Relaxed point defects in MgGeO3 (Cmcm)

Each is one defect in a periodic cell, named by the atoms that it adds and removes. Nearby atoms may have rearranged, and its site needn't be the most stable one. Unless it was free, the lattice is the bulk crystal's, which may come from another functional.

One interstitial Al atom (AlGe24Mg24O72, charge +1), loosely relaxed in r2SCAN:
121
Lattice="8.4284 0 -6.9308 8.4284 0 6.9308 0 -9.3411 -6.9308" pbc="T T T"
O 9.877 -8.193 -10.85
O 7.042 -8.11 -10.839
Ge 5.622 -9.331 -10.426
Ge 8.407 -9.334 -10.384
O 8.439 -5.926 -9.952
O 5.612 -8.573 -8.692
O 8.442 -8.55 -8.673
O 11.238 -8.56 -8.666
Mg 7.038 -7.119 -8.587
Mg 9.829 -7.088 -8.588
Mg 12.649 -7.088 -8.59
O 7.04 -3.9 -8.648
O 5.655 -5.88 -7.367
O 8.449 -5.9 -7.335
O 11.238 -5.827 -7.319
Ge 2.811 -8.702 -7.085
Ge 8.424 -0.05 -6.954
Ge 8.439 -9.337 -6.939
Ge 11.24 -9.335 -6.945
Ge 14.038 -9.336 -6.937
Ge 4.214 -4.716 -6.91
Ge 7.024 -4.678 -6.913
Ge 9.807 -4.616 -6.926
O 9.849 -8.089 -6.551
O 12.629 -8.088 -6.551
O 7.048 -8.125 -6.537
O 15.43 -8.126 -6.536
O 1.208 -7.943 -6.545
O 4.415 -7.945 -6.544
O 5.6 -3.448 -6.495
O 11.238 -3.348 -6.491
O 8.387 -3.477 -6.448
Mg 11.238 -6.857 -5.307
Mg 7.004 -2.237 -5.29
Mg 5.649 -6.943 -5.227
Mg 8.443 -6.903 -5.228
Mg 14.034 -6.903 -5.227
O 1.399 -5.486 -5.178
O 4.222 -5.486 -5.179
O 7.016 -5.47 -5.177
O 15.462 -5.47 -5.176
O 9.838 -5.412 -5.194
O 12.64 -5.411 -5.195
O 8.446 -0.803 -5.19
O 11.239 -1.142 -5
Mg 2.81 -6.886 -4.875
Mg 9.7 -2.303 -4.699
Mg 12.778 -2.303 -4.7
O 9.792 -8.073 -3.973
O 12.686 -8.073 -3.973
O 4.171 -8.193 -3.919
O 7.007 -8.11 -3.908
O 2.81 -3.486 -3.948
O 5.615 -3.449 -3.871
O 8.411 -3.474 -3.82
O 11.239 -3.466 -3.813
O 14.066 -3.473 -3.821
Ge 11.239 -9.242 -3.558
Ge 5.641 -9.334 -3.453
Ge 8.427 -9.331 -3.496
Ge 1.38 -4.697 -3.466
Ge 4.24 -4.698 -3.466
Ge 7.014 -4.695 -3.445
Ge 9.835 -4.706 -3.435
Ge 12.642 -4.705 -3.436
Ge 15.464 -4.694 -3.444
Ge 11.238 -0.075 -3.411
O 11.239 -5.909 -3.061
O 4.167 -1.17 -3.096
O 7.002 -1.229 -3.053
O 2.81 -5.917 -3.02
O 5.61 -5.927 -3.022
O 8.426 -5.923 -3.043
O 14.052 -5.922 -3.043
O 9.779 -1.252 -2.946
O 12.697 -1.252 -2.947
Mg 2.81 -2.461 -2.275
O 11.239 -8.268 -1.917
Mg 9.741 -7.008 -1.869
Mg 12.737 -7.008 -1.871
O 8.437 -8.574 -1.762
Mg 5.64 -2.435 -1.808
Mg 16.837 -2.434 -1.809
O 5.607 -8.55 -1.742
Mg 7.012 -7.12 -1.657
O 1.427 -3.872 -1.749
O 4.193 -3.872 -1.749
O 7.008 -3.901 -1.718
O 9.826 -3.926 -1.705
O 12.651 -3.925 -1.706
Mg 11.238 -2.49 -1.585
Mg 8.424 -2.45 -1.648
Mg 14.053 -2.449 -1.647
O 1.182 -1.444 -0.513
O 4.438 -1.445 -0.512
O 5.6 -5.9 -0.405
O 8.395 -5.881 -0.435
O 11.239 -5.923 -0.42
O 7.079 -1.243 -0.418
O 9.847 -1.243 -0.398
O 12.631 -1.243 -0.398
O 15.398 -1.242 -0.418
Ge 7.027 -4.678 0.017
Ge 9.835 -4.716 0.022
Ge 4.242 -4.617 0.004
Ge 5.627 -0.051 -0.024
Al 2.81 -1.534 0.218
O 11.239 -3.46 0.417
O 8.451 -3.448 0.436
O 5.663 -3.478 0.481
Mg 7.047 -2.237 1.643
Mg 9.832 -2.233 1.648
Mg 12.647 -2.234 1.65
Mg 8.4 -6.943 1.702
O 5.604 -0.804 1.741
O 8.436 -0.78 1.72
O 11.24 -0.761 1.699
O 14.042 -0.781 1.721
O 8.434 -3.448 3.06
O 9.883 -1.17 3.834
O 7.047 -1.23 3.878

One interstitial Al atom (AlGe24Mg24O72, charge +2, atomic moments summing to 0.8 μB), loosely relaxed in r2SCAN:
121
Lattice="8.4284 0 -6.9308 8.4284 0 6.9308 0 -9.3411 -6.9308" pbc="T T T"
O 9.874 -8.178 -10.839
O 7.036 -8.109 -10.833
Ge 5.621 -9.336 -10.424
Ge 8.407 -9.326 -10.378
O 8.438 -5.922 -9.956
O 5.604 -8.572 -8.68
O 8.437 -8.551 -8.666
O 11.238 -8.546 -8.652
Mg 7.033 -7.113 -8.595
Mg 9.825 -7.085 -8.582
Mg 12.652 -7.086 -8.583
O 7.04 -3.903 -8.649
O 5.648 -5.904 -7.359
O 8.442 -5.901 -7.338
O 11.239 -5.834 -7.32
Ge 2.811 -8.681 -7.077
Ge 8.443 -9.337 -6.935
Ge 11.239 -9.336 -6.945
Ge 14.034 -9.337 -6.935
Ge 4.217 -4.731 -6.918
Ge 7.019 -4.676 -6.916
Ge 9.8 -4.633 -6.928
O 7.039 -8.126 -6.528
O 9.846 -8.093 -6.54
O 12.632 -8.093 -6.539
O 15.439 -8.126 -6.528
O 1.252 -8.003 -6.507
O 4.37 -8.003 -6.506
O 5.601 -3.453 -6.5
O 8.403 -3.456 -6.47
O 11.239 -3.389 -6.465
Mg 11.239 -6.857 -5.306
Mg 7.004 -2.243 -5.277
Mg 5.649 -6.929 -5.207
Mg 8.44 -6.902 -5.22
Mg 14.037 -6.901 -5.22
O 1.4 -5.489 -5.179
O 4.222 -5.488 -5.179
O 7.021 -5.459 -5.18
O 15.457 -5.459 -5.18
O 9.835 -5.414 -5.195
O 12.643 -5.414 -5.195
O 8.447 -0.801 -5.192
O 11.239 -1.065 -5.076
Mg 2.81 -6.862 -4.835
Mg 9.702 -2.284 -4.682
Mg 12.775 -2.284 -4.684
O 2.811 -3.491 -3.966
O 4.174 -8.178 -3.908
O 7.012 -8.109 -3.903
O 9.806 -8.079 -3.95
O 12.672 -8.078 -3.95
O 5.615 -3.445 -3.87
O 8.412 -3.464 -3.824
O 14.066 -3.464 -3.824
O 11.239 -3.449 -3.819
Ge 11.239 -9.27 -3.58
Ge 8.427 -9.337 -3.495
Ge 1.379 -4.692 -3.466
Ge 4.242 -4.693 -3.465
Ge 5.641 -9.327 -3.448
Ge 7.015 -4.689 -3.446
Ge 9.832 -4.701 -3.444
Ge 12.645 -4.7 -3.444
Ge 15.464 -4.688 -3.446
Ge 11.238 -0.046 -3.39
O 11.239 -5.91 -3.067
O 4.171 -1.183 -3.102
O 2.81 -5.905 -3.011
O 5.611 -5.923 -3.025
O 8.423 -5.922 -3.05
O 14.054 -5.92 -3.05
O 7.007 -1.225 -3.049
O 9.8 -1.238 -2.963
O 12.677 -1.238 -2.964
Mg 2.81 -2.468 -2.316
O 11.239 -8.327 -1.882
Mg 9.751 -7.015 -1.916
Mg 12.727 -7.014 -1.918
O 8.445 -8.573 -1.75
Mg 5.636 -2.434 -1.794
Mg 16.841 -2.433 -1.795
O 5.612 -8.551 -1.735
Mg 7.017 -7.113 -1.664
O 1.433 -3.859 -1.744
O 4.187 -3.859 -1.744
O 7.009 -3.904 -1.718
O 9.826 -3.935 -1.713
O 12.651 -3.935 -1.713
Mg 8.424 -2.458 -1.65
Mg 11.239 -2.499 -1.58
Mg 14.053 -2.457 -1.649
O 1.264 -1.346 -0.531
O 4.356 -1.346 -0.53
O 5.607 -5.901 -0.407
O 8.402 -5.905 -0.428
O 11.239 -5.95 -0.427
O 7.062 -1.246 -0.419
O 9.843 -1.244 -0.407
O 12.635 -1.244 -0.407
O 15.416 -1.245 -0.418
Ge 7.032 -4.677 0.015
Ge 9.833 -4.732 0.013
Ge 4.249 -4.633 0.002
Ge 5.65 -0.042 -0.014
Ge 16.827 -0.041 -0.014
Al 2.81 -1.651 0.219
O 8.45 -3.453 0.43
O 11.239 -3.48 0.403
O 5.647 -3.457 0.46
Mg 9.826 -2.246 1.634
Mg 12.652 -2.247 1.635
Mg 8.4 -6.929 1.722
Mg 7.047 -2.244 1.655
O 5.603 -0.802 1.739
O 8.433 -0.781 1.718
O 11.239 -0.779 1.688
O 14.045 -0.781 1.719
O 8.435 -3.444 3.06
O 9.878 -1.182 3.828
O 7.042 -1.226 3.881

One interstitial B atom (BGe24Mg24O72, charge +3), loosely relaxed in r2SCAN:
121
Lattice="8.4284 0 -6.9308 8.4284 0 6.9308 0 -9.3411 -6.9308" pbc="T T T"
O 7.024 -8.096 -10.808
O 9.833 -8.131 -10.815
Ge 5.611 -9.313 -10.399
O 8.447 -5.88 -9.969
Mg 9.827 -7.153 -8.842
O 2.801 -8.575 -8.652
O 5.61 -8.568 -8.661
O 8.422 -8.569 -8.668
O 11.229 -8.575 -8.675
O 14.038 -8.568 -8.666
Mg 7.017 -7.116 -8.655
Mg 4.202 -7.15 -8.512
O 5.591 -5.878 -7.361
O 8.404 -5.926 -7.352
O 11.238 -5.853 -7.422
Ge 9.743 -4.698 -7.154
Ge 8.421 -9.31 -6.928
Ge 11.23 -9.289 -6.93
Ge 14.04 -9.314 -6.928
Ge 4.205 -4.657 -6.881
Ge 6.993 -4.66 -6.925
O 1.403 -8.132 -6.513
O 4.199 -8.132 -6.514
O 7.009 -8.092 -6.52
O 9.828 -8.061 -6.508
O 12.634 -8.059 -6.51
O 15.452 -8.096 -6.52
O 8.456 -3.475 -6.53
O 5.617 -3.429 -6.494
O 11.233 -3.605 -6.353
Mg 11.233 -7.082 -5.199
Mg 2.808 -6.954 -5.2
Mg 5.635 -6.939 -5.199
Mg 8.429 -6.931 -5.195
Mg 14.043 -6.938 -5.2
O 1.395 -5.475 -5.199
O 4.217 -5.474 -5.199
O 7.049 -5.457 -5.198
O 15.417 -5.458 -5.198
O 10.025 -5.338 -5.201
O 12.441 -5.329 -5.194
B 11.233 -4.499 -5.198
Mg 6.959 -2.211 -5.197
Mg 9.735 -2.198 -5.195
O 8.386 -0.774 -5.198
O 11.229 -0.835 -5.198
O 11.222 -3.603 -4.047
O 4.199 -8.131 -3.884
O 7.009 -8.093 -3.876
O 9.828 -8.062 -3.889
O 12.635 -8.058 -3.887
O 8.454 -3.473 -3.869
O 14.012 -3.475 -3.867
O 2.805 -3.417 -3.919
O 5.618 -3.429 -3.905
Ge 8.421 -9.312 -3.468
Ge 11.231 -9.289 -3.465
Ge 1.404 -4.655 -3.518
Ge 4.205 -4.657 -3.517
Ge 6.994 -4.659 -3.471
Ge 15.479 -4.66 -3.473
Ge 11.231 -0.051 -3.47
Ge 8.412 -0.013 -3.464
Ge 9.741 -4.695 -3.242
Ge 12.724 -4.694 -3.246
O 2.803 -5.878 -3.065
O 12.639 -1.266 -3.052
O 4.201 -1.201 -3.069
O 7.003 -1.233 -3.05
O 5.593 -5.877 -3.035
O 8.405 -5.926 -3.045
O 11.235 -5.85 -2.975
O 14.063 -5.924 -3.046
O 9.823 -1.264 -3.048
Mg 2.805 -2.33 -1.976
Mg 4.202 -7.149 -1.882
O 1.428 -3.811 -1.794
O 4.184 -3.809 -1.794
Mg 5.632 -2.375 -1.756
Mg 16.836 -2.378 -1.765
O 8.422 -8.57 -1.729
Mg 7.016 -7.117 -1.741
O 7.018 -3.882 -1.732
O 15.447 -3.883 -1.734
O 9.855 -3.809 -1.671
O 12.611 -3.81 -1.675
Mg 8.407 -2.376 -1.702
Mg 14.06 -2.376 -1.709
Mg 9.826 -7.152 -1.555
Mg 11.234 -2.329 -1.491
O 5.632 -5.923 -0.418
O 8.447 -5.879 -0.428
O 11.232 -5.878 -0.402
O 1.394 -1.265 -0.419
O 4.211 -1.264 -0.413
O 7.03 -1.232 -0.414
O 9.832 -1.201 -0.395
O 12.629 -1.2 -0.397
O 15.431 -1.234 -0.415
Ge 4.295 -4.69 -0.222
Ge 7.048 -4.66 0.007
Ge 2.801 -0.052 0.004
Ge 5.62 -0.009 -0.002
Ge 16.84 -0.014 -0.002
Ge 9.834 -4.654 0.052
O 5.585 -3.473 0.402
O 8.421 -3.427 0.437
O 11.234 -3.417 0.453
Mg 8.406 -6.941 1.733
Mg 4.298 -2.188 1.735
Mg 7.074 -2.209 1.729
Mg 9.839 -2.179 1.733
Mg 12.623 -2.182 1.734
O 5.649 -0.77 1.733
O 8.435 -0.736 1.733
O 11.232 -0.718 1.733
O 14.027 -0.737 1.733
O 8.422 -3.426 3.027
Ge 5.618 -0.009 3.467
O 7.028 -1.232 3.879
O 9.832 -1.202 3.86

One interstitial B atom (BGe24Mg24O72, charge +1), loosely relaxed in r2SCAN:
121
Lattice="8.4284 0 -6.9308 8.4284 0 6.9308 0 -9.3411 -6.9308" pbc="T T T"
Mg 8.408 -6.943 -11.902
O 7.097 -8.168 -10.834
O 9.851 -8.149 -10.662
Ge 5.639 -9.337 -10.417
O 8.438 -5.895 -9.974
O 5.686 -8.534 -8.706
Mg 9.845 -7.106 -8.679
O 8.443 -8.557 -8.598
O 11.246 -8.563 -8.6
Mg 7.074 -7.076 -8.581
Mg 12.623 -7.086 -8.587
Mg 8.437 -2.405 -8.625
O 8.455 -5.884 -7.376
O 11.25 -5.873 -7.371
O 5.678 -5.85 -7.417
Ge 3.114 -8.991 -7.119
Ge 9.846 -4.664 -6.985
Ge 5.775 -9.317 -6.944
Ge 4.227 -4.701 -6.945
Ge 7.03 -4.642 -6.949
O 15.225 -8.094 -6.555
O 7.162 -8.106 -6.491
O 9.858 -8.101 -6.491
O 12.571 -8.101 -6.517
O 4.607 -7.955 -6.537
O 5.611 -3.434 -6.524
O 8.428 -3.44 -6.515
O 11.239 -3.389 -6.542
O 0.886 -8.354 -6.078
B 9.7 -0.426 -5.763
Mg 8.459 -6.891 -5.254
Mg 11.253 -6.876 -5.256
Mg 5.672 -6.902 -5.187
Mg 14.037 -6.909 -5.222
O 1.421 -5.516 -5.183
O 4.233 -5.465 -5.206
O 7.044 -5.439 -5.22
O 9.849 -5.411 -5.227
O 12.654 -5.418 -5.236
Mg 7.011 -2.241 -5.223
O 5.609 -0.807 -5.207
Mg 9.796 -2.613 -5.081
O 10.906 -0.885 -5.066
Mg 2.857 -6.941 -5.024
O 8.539 -0.936 -5
O 12.719 -8.092 -3.98
O 4.13 -8.188 -3.918
O 6.985 -8.111 -3.912
O 9.805 -8.097 -3.946
O 8.438 -3.468 -3.868
O 2.821 -3.432 -3.903
O 5.626 -3.436 -3.903
O 11.226 -3.444 -3.89
O 14.083 -3.417 -3.894
Ge 8.422 -9.339 -3.517
Ge 11.254 -9.299 -3.527
Ge 1.419 -4.657 -3.476
Ge 4.233 -4.666 -3.479
Ge 7.027 -4.655 -3.491
Ge 15.464 -4.658 -3.475
Ge 12.663 -4.617 -3.524
Ge 9.849 -4.696 -3.447
Ge 8.423 -0.063 -3.313
Ge 11.203 -0.063 -3.326
O 5.628 -5.909 -3.079
O 8.433 -5.915 -3.091
O 11.267 -5.895 -3.107
O 14.057 -5.881 -3.096
O 12.632 -1.259 -3.063
O 2.828 -5.893 -3.045
O 6.985 -1.26 -3.007
O 4.196 -1.189 -3.049
O 9.816 -1.276 -2.815
Mg 9.86 -7.007 -1.955
O 11.325 -8.35 -1.929
Mg 6.952 -7.023 -1.876
Mg 12.767 -6.988 -1.905
Mg 2.866 -2.39 -1.862
O 5.575 -8.558 -1.768
O 8.421 -8.409 -1.828
O 4.232 -3.862 -1.756
O 12.647 -3.905 -1.756
O 15.481 -3.857 -1.751
O 1.428 -3.842 -1.751
Mg 14.04 -2.436 -1.811
O 9.848 -3.954 -1.723
O 7.034 -3.915 -1.744
Mg 11.23 -2.478 -1.653
Mg 5.663 -2.408 -1.71
Mg 8.459 -2.485 -1.632
O 8.434 -5.954 -0.453
O 5.6 -5.89 -0.454
O 4.359 -1.185 -0.457
O 11.253 -5.967 -0.432
O 12.574 -1.255 -0.417
O 7.112 -1.245 -0.396
O 15.336 -1.21 -0.439
Ge 8.124 -9.181 -0.263
O 9.844 -1.272 -0.324
O 1.091 -1.122 -0.165
Ge 9.843 -4.77 0.006
Ge 7.045 -4.714 -0.011
Ge 4.235 -4.633 -0.025
Ge 8.489 -0.013 0.047
Ge 11.204 -0.01 0.036
Ge 13.906 -0.01 -0.005
O 8.456 -3.493 0.4
O 11.235 -3.494 0.404
O 5.651 -3.438 0.398
Mg 4.126 -2.117 1.513
Mg 9.828 -2.31 1.63
O 7.038 -5.473 1.724
Mg 6.99 -2.275 1.744
Mg 12.644 -2.275 1.739
O 5.616 -0.79 1.727
O 8.443 -0.836 1.763
O 11.223 -0.815 1.753
O 8.454 -3.444 3.018
Ge 5.593 -0.005 3.443
O 7.04 -1.202 3.909
O 9.846 -1.141 4.032

One interstitial B atom (BGe24Mg24O72, charge +2, atomic moments summing to 0.8 μB), loosely relaxed in r2SCAN:
121
Lattice="8.4284 0 -6.9308 8.4284 0 6.9308 0 -9.3411 -6.9308" pbc="T T T"
O 7.024 -8.096 -10.811
O 9.834 -8.13 -10.816
Ge 5.611 -9.313 -10.399
O 8.452 -5.881 -9.968
Mg 9.831 -7.145 -8.83
O 2.801 -8.573 -8.651
O 5.61 -8.564 -8.66
O 8.423 -8.565 -8.667
O 11.23 -8.573 -8.676
O 14.038 -8.565 -8.667
Mg 7.017 -7.109 -8.657
Mg 4.201 -7.144 -8.515
O 5.585 -5.88 -7.362
O 8.386 -5.931 -7.357
O 11.237 -5.867 -7.436
Ge 9.739 -4.702 -7.157
Ge 8.421 -9.311 -6.928
Ge 11.231 -9.289 -6.931
Ge 14.04 -9.313 -6.928
Ge 4.204 -4.655 -6.881
Ge 6.986 -4.657 -6.924
O 1.405 -8.13 -6.511
O 4.2 -8.129 -6.512
O 7.009 -8.095 -6.516
O 9.827 -8.061 -6.505
O 12.636 -8.06 -6.507
O 15.453 -8.096 -6.516
O 8.446 -3.471 -6.53
O 5.612 -3.423 -6.491
O 11.237 -3.603 -6.35
Mg 11.234 -7.078 -5.198
Mg 2.806 -6.951 -5.2
Mg 5.633 -6.939 -5.199
Mg 8.431 -6.922 -5.196
Mg 14.038 -6.926 -5.2
O 1.394 -5.476 -5.199
O 4.216 -5.476 -5.199
O 7.043 -5.46 -5.198
O 15.423 -5.461 -5.198
O 10.025 -5.343 -5.2
O 12.443 -5.341 -5.196
B 11.235 -4.502 -5.198
Mg 6.962 -2.218 -5.197
Mg 9.737 -2.206 -5.196
O 8.388 -0.778 -5.198
O 11.23 -0.838 -5.198
O 11.233 -3.602 -4.049
O 4.201 -8.128 -3.886
O 7.008 -8.095 -3.88
O 9.827 -8.062 -3.891
O 12.636 -8.059 -3.89
O 8.445 -3.47 -3.868
O 14.021 -3.472 -3.868
O 2.805 -3.411 -3.923
O 5.612 -3.423 -3.907
Ge 8.42 -9.312 -3.468
Ge 11.232 -9.289 -3.465
Ge 1.404 -4.653 -3.518
Ge 4.204 -4.655 -3.517
Ge 6.986 -4.657 -3.473
Ge 15.482 -4.659 -3.473
Ge 8.412 -0.011 -3.464
Ge 11.233 -0.049 -3.471
Ge 9.738 -4.701 -3.239
Ge 12.728 -4.701 -3.242
O 2.803 -5.878 -3.07
O 4.2 -1.202 -3.066
O 5.585 -5.88 -3.034
O 8.386 -5.931 -3.04
O 11.235 -5.867 -2.961
O 14.078 -5.93 -3.041
O 9.823 -1.264 -3.049
O 12.639 -1.267 -3.05
O 7.002 -1.232 -3.049
Mg 2.805 -2.331 -1.973
Mg 4.201 -7.144 -1.879
O 1.425 -3.804 -1.798
O 4.184 -3.804 -1.798
Mg 5.631 -2.377 -1.755
Mg 16.835 -2.378 -1.759
O 8.423 -8.565 -1.73
Mg 7.016 -7.11 -1.74
O 7.018 -3.877 -1.732
O 15.447 -3.878 -1.734
O 9.853 -3.803 -1.668
O 12.612 -3.804 -1.67
Mg 8.406 -2.376 -1.707
Mg 14.06 -2.378 -1.71
Mg 9.831 -7.145 -1.567
Mg 11.234 -2.33 -1.494
O 5.648 -5.93 -0.424
O 8.453 -5.88 -0.429
O 11.232 -5.879 -0.396
O 1.394 -1.265 -0.417
O 4.211 -1.266 -0.415
O 7.03 -1.231 -0.417
O 9.832 -1.2 -0.399
O 12.628 -1.201 -0.399
O 15.431 -1.233 -0.417
Ge 4.299 -4.698 -0.226
Ge 7.052 -4.659 0.007
Ge 2.803 -0.05 0.004
Ge 5.619 -0.009 -0.002
Ge 16.84 -0.012 -0.002
Ge 9.834 -4.652 0.052
O 5.594 -3.47 0.402
O 8.424 -3.421 0.44
O 11.234 -3.411 0.456
Mg 8.407 -6.94 1.733
Mg 4.296 -2.203 1.734
Mg 7.071 -2.218 1.729
Mg 9.837 -2.184 1.732
Mg 12.623 -2.186 1.733
O 5.646 -0.777 1.732
O 8.433 -0.741 1.733
O 11.231 -0.722 1.733
O 14.029 -0.742 1.733
O 8.424 -3.421 3.024
Ge 5.618 -0.01 3.467
O 7.029 -1.231 3.882
O 9.833 -1.201 3.864

One interstitial Na atom (Ge24Mg24NaO72, charge +1), loosely relaxed in r2SCAN:
121
Lattice="8.4284 0 -6.9308 8.4284 0 6.9308 0 -9.3411 -6.9308" pbc="T T T"
O 7.021 -8.099 -10.781
O 9.837 -8.106 -10.773
Ge 5.626 -9.34 -10.359
Ge 8.422 -9.324 -10.354
Ge 11.241 -9.327 -10.359
O 8.426 -5.905 -9.978
Mg 7.025 -7.077 -8.676
O 7.048 -3.87 -8.661
O 11.24 -8.557 -8.635
O 5.63 -8.533 -8.633
O 8.427 -8.546 -8.63
O 14.052 -8.544 -8.63
Mg 4.226 -7.082 -8.636
Mg 9.836 -7.1 -8.646
Mg 12.643 -7.099 -8.647
Mg 8.443 -2.405 -8.561
O 5.644 -5.898 -7.359
O 8.445 -5.891 -7.375
O 11.24 -5.916 -7.36
Ge 4.221 -4.692 -6.951
Ge 5.644 -9.289 -6.877
Ge 8.432 -9.32 -6.9
Ge 11.241 -9.331 -6.914
Ge 14.046 -9.319 -6.901
Ge 16.833 -9.289 -6.877
Ge 2.812 -9.246 -6.883
Ge 7.037 -4.667 -6.932
Ge 9.828 -4.714 -6.886
Ge 12.651 -4.714 -6.885
O 7.044 -8.078 -6.466
O 9.844 -8.107 -6.485
O 12.636 -8.106 -6.484
O 15.435 -8.078 -6.465
O 1.4 -8.047 -6.459
O 4.223 -8.045 -6.458
O 5.623 -3.438 -6.519
O 8.46 -3.438 -6.525
O 11.239 -3.658 -6.205
Mg 2.811 -6.91 -5.168
Mg 5.633 -6.913 -5.197
Mg 11.239 -6.914 -5.218
O 4.235 -5.484 -5.227
O 9.803 -5.509 -5.166
O 12.676 -5.51 -5.165
O 7.031 -5.441 -5.198
Mg 7.017 -2.224 -5.174
O 5.609 -0.773 -5.165
O 11.239 -0.782 -5.17
Mg 8.411 -6.934 -5.122
Mg 14.068 -6.934 -5.121
O 8.408 -0.755 -5.14
Mg 9.805 -2.214 -4.988
Mg 12.675 -2.213 -4.986
O 2.811 -3.569 -4.151
O 7.031 -8.098 -3.85
O 9.822 -8.095 -3.862
O 12.658 -8.096 -3.862
O 5.608 -3.447 -3.902
O 8.433 -3.431 -3.888
O 14.046 -3.431 -3.888
O 4.215 -8.104 -3.842
O 11.24 -3.426 -3.782
Ge 11.24 -9.258 -3.451
Ge 1.374 -4.719 -3.513
Ge 4.247 -4.718 -3.512
Ge 7.027 -4.651 -3.463
Ge 9.833 -4.693 -3.452
Ge 12.646 -4.694 -3.452
Ge 15.453 -4.65 -3.463
Ge 5.63 -9.322 -3.423
Ge 8.424 -9.339 -3.427
O 2.811 -5.897 -3.062
O 5.625 -5.904 -3.046
O 8.409 -5.894 -3.033
O 11.239 -5.912 -3.034
O 14.07 -5.894 -3.033
O 4.198 -1.194 -3.003
O 7.013 -1.227 -2.999
O 9.831 -1.23 -3.015
O 12.649 -1.23 -3.015
Mg 2.811 -2.499 -2.708
O 1.482 -3.821 -1.772
O 4.14 -3.821 -1.772
O 8.421 -8.533 -1.701
O 11.239 -8.512 -1.702
Mg 7.026 -7.076 -1.745
Mg 9.825 -7.082 -1.703
O 7.002 -3.871 -1.73
O 9.797 -3.904 -1.733
O 12.682 -3.905 -1.733
Mg 11.24 -2.478 -1.737
Mg 8.414 -2.42 -1.719
Mg 14.064 -2.42 -1.717
Mg 5.607 -2.404 -1.631
Na 2.812 -2.383 -0.687
O 5.606 -5.891 -0.444
O 8.407 -5.899 -0.429
O 11.239 -5.903 -0.435
O 7.035 -1.207 -0.369
O 9.832 -1.226 -0.396
O 12.648 -1.226 -0.396
O 15.443 -1.207 -0.369
O 1.334 -1.109 -0.348
O 4.289 -1.11 -0.349
Ge 7.015 -4.667 -0.001
Ge 9.828 -4.691 -0.02
O 11.239 -3.428 0.325
O 5.591 -3.439 0.406
O 8.427 -3.437 0.412
Mg 9.812 -2.236 1.51
Mg 12.668 -2.238 1.511
Mg 8.418 -6.914 1.734
O 9.816 -5.485 1.704
O 7.02 -5.442 1.733
Mg 7.035 -2.223 1.755
O 5.644 -0.754 1.791
O 8.443 -0.772 1.766
O 11.24 -0.791 1.759
O 8.443 -3.447 3.029
O 7.039 -1.226 3.933
O 9.854 -1.193 3.927
